Relaxed surfaces of RbPd2P2 (P4/mmm)

Miller indices refer to the conventional cell with roughly a = 4.3 Å, c = 6.3 Å. A slab's termination, or an adsorbate's site, needn't be the most stable one. Unless it was free, the lattice is the bulk crystal's, which may come from another functional.

A (001) slab (12 P, 12 Pd and 6 Rb atoms), relaxed in r2SCAN:
30
Lattice="6.0703 0 0 0 6.0703 0 0 0 34.4361" pbc="T T F"
Rb 0 0 8.353
P 3.035 0 9.892
P 0 3.035 9.892
Pd 1.636 1.636 11.064
Pd 4.435 1.636 11.064
Pd 1.636 4.435 11.064
Pd 4.435 4.435 11.064
P 3.035 0 12.161
P 0 3.035 12.161
Rb 0 0 14.116
Rb 3.035 3.035 14.2
P 3.035 0 16.09
P 0 3.035 16.09
Pd 1.518 1.518 17.218
Pd 4.553 1.518 17.218
Pd 1.518 4.553 17.218
Pd 4.553 4.553 17.218
P 3.035 0 18.346
P 0 3.035 18.346
Rb 0 0 20.236
Rb 3.035 3.035 20.32
P 3.035 0 22.275
P 0 3.035 22.275
Pd 1.399 1.399 23.372
Pd 4.671 1.399 23.372
Pd 1.399 4.671 23.372
Pd 4.671 4.671 23.372
P 3.035 0 24.544
P 0 3.035 24.544
Rb 3.035 3.035 26.083

A (001) slab (6 P, 6 Pd and 3 Rb atoms), relaxed in r2SCAN with the first 5 atoms held:
15
Lattice="4.2923 0 0 0 4.2923 0 0 0 32.4739" pbc="T T F"
P 2.146 2.146 14.129
Pd 2.146 0 15.256
Pd 0 2.146 15.256
P 2.146 2.146 16.383
Rb 0 0 18.345
P 2.146 2.146 8.02
Pd 2.146 0 8.93
Pd 0 2.146 8.93
P 2.146 2.146 10.248
Rb 0 0 12.101
P 2.146 2.146 20.358
Pd 2.146 0 21.372
Pd 0 2.146 21.372
P 2.146 2.146 22.669
Rb 0 0 24.111
